Relaxed crystal structures

Ca2H3Br (P-3m1), relaxed in r2SCAN:
{"group": "P-3m1", "cell": {"a": 3.894, "c": 6.855}, "sites": [["Ca", "2d", "1/3", "2/3", 0.185], ["H", "1a", 0, 0, 0], ["H", "2d", "1/3", "2/3", 0.8512], ["Br", "1b", 0, 0, 0.5]]}

Na2Ca2(CO3)3 (Amm2), relaxed in r2SCAN:
{"group": "Amm2", "cell": {"a": 4.945, "b": 11.005, "c": 7.072}, "sites": [["Na", "2a", 0, 0, 0], ["Na", "2b", 0.5, 0, 0.3114], ["Ca", "4d", 0, 0.2162, 0.3846], ["C", "2a", 0, 0, 0.6123], ["C", "4e", 0.5, 0.2051, 0.0576], ["O", "2a", 0, 0, 0.4273], ["O", "4d", 0, 0.1018, 0.6992], ["O", "4e", 0.5, 0.1957, 0.4636], ["O", "8f", 0.2735, 0.1547, 0.1023]]}

BaCa(CO3)2 (P321), relaxed in r2SCAN:
{"group": "P321", "cell": {"a": 8.69, "c": 6.125}, "sites": [["Ba", "3e", 0.3122, 0, 0], ["Ca", "3f", 0.6387, 0, 0.5], ["C", "2c", 0, 0, 0.2656], ["C", "2d", "1/3", "2/3", 0.1833], ["C", "2d", "1/3", "2/3", 0.6439], ["O", "6g", 0.0051, 0.8547, 0.2593], ["O", "6g", 0.1791, 0.6539, 0.1807], ["O", "6g", 0.1902, 0.5139, 0.6401]]}

CaCO3 (Pnma), relaxed in r2SCAN:
{"group": "Pnma", "cell": {"a": 5.694, "b": 4.956, "c": 7.945}, "sites": [["Ca", "4c", 0.2404, 0.25, 0.0848], ["C", "4c", 0.0866, 0.25, 0.7377], ["O", "4c", 0.0972, 0.25, 0.5769], ["O", "8d", 0.0884, 0.0258, 0.8195]]}
